Relaxed structures: Pm-3m CuAu3(110) on F-43m BeTe(110)

1 cell of CuAu3(110) on 1 of BeTe(110), with [001] along [1-10]; the film is strained by −0.2% and −0.2% in the plane and +0.6% along its normal. The learned potential PET-MAD placed the film on the substrate, for up to three pairs of terminations. DFT then relaxed up to 6 Å on each side of the interface, with the rest of the substrate held and the rest of the film rigid, and the same atoms of each slab alone.

The interface (15 Au, 10 Be, 5 Cu and 10 Te atoms), relaxed in r2SCAN+rVV10:
40
Lattice="3.9915 0 0 0 5.6448 0 0 0 46.08" pbc="T T F"
Te 0.005 1.301 6.769
Be 2.001 2.413 7.41
Be 0.002 0.013 8.85
Te 1.998 4.237 8.932
Te 0.002 1.399 10.897
Be 1.998 2.812 10.923
Be 0 0 12.893
Te 1.996 4.234 12.893
Te 0 1.411 14.889
Be 1.996 2.822 14.889
Be 0 0 16.885
Te 1.996 4.234 16.885
Te 0 1.411 18.881
Be 1.996 2.822 18.881
Te 1.995 4.239 20.862
Be 3.991 5.641 20.87
Be 1.996 2.804 22.829
Te 0 1.426 22.856
Be 0.001 0.058 24.841
Te 1.998 4.213 24.806
Au 0.01 1.46 26.647
Cu 0.008 4.275 26.71
Au 2.007 0.108 28.02
Au 2.006 2.919 27.983
Cu 0.012 1.516 29.445
Au 0.013 4.319 29.449
Au 2.009 0.094 30.858
Au 2.01 2.906 30.853
Au 0.014 1.502 32.28
Cu 0.014 4.324 32.28
Au 2.009 0.091 33.703
Au 2.009 2.913 33.703
Cu 0.013 1.504 35.123
Au 0.014 4.326 35.134
Au 2.009 0.102 36.517
Au 2.009 2.903 36.517
Au 0.014 1.502 38.015
Cu 0.014 4.328 38.05
Au 2.01 0.036 39.33
Au 2.011 2.97 39.327

The strained slab of Pm-3m CuAu3(110) alone (15 Au and 5 Cu atoms), relaxed in r2SCAN+rVV10:
20
Lattice="3.9915 0 0 0 5.6448 0 0 0 25.6" pbc="T T F"
Au 0.019 1.517 6.53
Cu 0.019 4.348 6.653
Au 2.014 0.089 7.709
Au 2.014 2.955 7.695
Cu 0.017 1.516 9.229
Au 0.019 4.335 9.254
Au 2.015 0.11 10.613
Au 2.015 2.911 10.608
Au 0.019 1.514 12.041
Cu 0.019 4.337 12.041
Au 2.015 0.103 13.464
Au 2.015 2.925 13.464
Cu 0.018 1.517 14.884
Au 0.02 4.338 14.894
Au 2.014 0.115 16.278
Au 2.015 2.915 16.278
Au 0.02 1.515 17.775
Cu 0.019 4.34 17.811
Au 2.015 0.049 19.091
Au 2.016 2.982 19.088

The interface (15 Au, 10 Be, 5 Cu and 10 Te atoms), relaxed in r2SCAN+rVV10:
40
Lattice="3.9915 0 0 0 5.6448 0 0 0 46.08" pbc="T T F"
Te 0.005 1.301 6.549
Be 2.001 2.413 7.19
Be 0.002 0.013 8.63
Te 1.998 4.237 8.713
Te 0.002 1.399 10.677
Be 1.998 2.812 10.704
Be 0 0 12.674
Te 1.996 4.234 12.674
Te 0 1.411 14.67
Be 1.996 2.822 14.67
Be 0 0 16.666
Te 1.996 4.234 16.666
Te 0 1.411 18.661
Be 1.996 2.822 18.661
Te 1.981 4.233 20.636
Be 3.975 5.637 20.649
Be 1.976 2.804 22.592
Te 3.957 1.395 22.66
Te 1.962 4.222 24.597
Be 0.002 0.06 24.784
Au 0.901 2.006 25.872
Au 3.032 0.398 27.029
Cu 2.948 3.247 27.159
Au 1.034 4.602 28.388
Au 1.029 1.751 28.639
Cu 3.009 0.421 29.904
Au 3.041 3.316 29.908
Au 1.041 4.75 31.32
Au 1.053 1.936 31.401
Au 3.051 0.488 32.767
Cu 3.051 3.311 32.767
Au 1.055 1.9 34.189
Au 1.055 4.722 34.189
Cu 3.05 0.433 35.615
Au 3.051 3.356 35.609
Au 1.054 1.787 36.91
Au 1.055 4.637 37.237
Cu 3.052 3.312 38.355
Au 3.051 0.479 38.495
Au 1.057 2.195 39.586

The strained slab of Pm-3m CuAu3(110) alone (15 Au and 5 Cu atoms), relaxed in r2SCAN+rVV10:
20
Lattice="3.9915 0 0 0 5.6448 0 0 0 26.88" pbc="T T F"
Au 1.006 2.102 6.669
Au 3.002 0.412 7.712
Cu 3.003 3.263 7.846
Au 1.007 4.58 8.954
Au 1.006 1.726 9.343
Cu 3.001 0.413 10.586
Au 3.002 3.333 10.571
Au 1.006 4.744 11.961
Au 1.007 1.928 12.066
Au 3.003 0.46 13.422
Cu 3.003 3.283 13.422
Au 1.007 1.871 14.845
Au 1.007 4.694 14.845
Cu 3.002 0.405 16.271
Au 3.004 3.328 16.265
Au 1.006 1.759 17.565
Au 1.007 4.609 17.892
Cu 3.004 3.283 19.01
Au 3.003 0.451 19.15
Au 1.009 2.166 20.241

The interface (15 Au, 10 Be, 5 Cu and 10 Te atoms), relaxed in r2SCAN+rVV10:
40
Lattice="3.9915 0 0 0 5.6448 0 0 0 46.08" pbc="T T F"
Te 0.005 1.301 6.69
Be 2.001 2.413 7.331
Be 0.002 0.013 8.771
Te 1.998 4.237 8.854
Te 0.002 1.399 10.818
Be 1.998 2.812 10.844
Be 0 0 12.814
Te 1.996 4.234 12.814
Te 0 1.411 14.81
Be 1.996 2.822 14.81
Be 0 0 16.806
Te 1.996 4.234 16.806
Te 0 1.411 18.802
Be 1.996 2.822 18.802
Te 1.992 4.232 20.784
Be 3.987 5.637 20.8
Be 1.988 2.77 22.732
Te 3.983 1.407 22.797
Te 1.979 4.221 24.661
Be 3.975 0.034 24.814
Au 3.957 1.261 26.76
Au 3.955 4.123 26.776
Au 1.958 2.76 28.203
Cu 1.956 5.596 28.165
Au 3.953 1.405 29.603
Au 3.953 4.229 29.594
Au 1.957 0.005 30.999
Cu 1.957 2.821 31.014
Au 3.953 1.428 32.428
Au 3.953 4.25 32.428
Cu 1.957 0.017 33.851
Au 1.957 2.839 33.851
Au 3.952 1.437 35.273
Au 3.952 4.24 35.274
Au 1.957 0.017 36.62
Cu 1.952 2.841 36.656
Au 3.953 1.41 38.197
Au 3.953 4.273 38.201
Cu 1.958 0.02 39.234
Au 1.958 2.84 39.385

The strained slab of Pm-3m CuAu3(110) alone (15 Au and 5 Cu atoms), relaxed in r2SCAN+rVV10:
20
Lattice="3.9915 0 0 0 5.6448 0 0 0 25.6" pbc="T T F"
Au 3.945 1.327 6.52
Au 3.945 4.267 6.52
Au 1.949 2.797 7.833
Cu 1.949 5.62 7.792
Au 3.945 1.392 9.313
Au 3.945 4.201 9.313
Cu 1.949 2.797 10.695
Au 1.95 5.619 10.693
Au 3.946 1.385 12.135
Au 3.946 4.207 12.135
Au 1.95 2.796 13.557
Cu 1.95 5.619 13.557
Au 3.945 1.394 14.979
Au 3.945 4.197 14.981
Au 1.95 5.619 16.326
Cu 1.944 2.798 16.362
Au 3.946 1.367 17.903
Au 3.945 4.23 17.907
Cu 1.951 5.622 18.94
Au 1.95 2.797 19.091
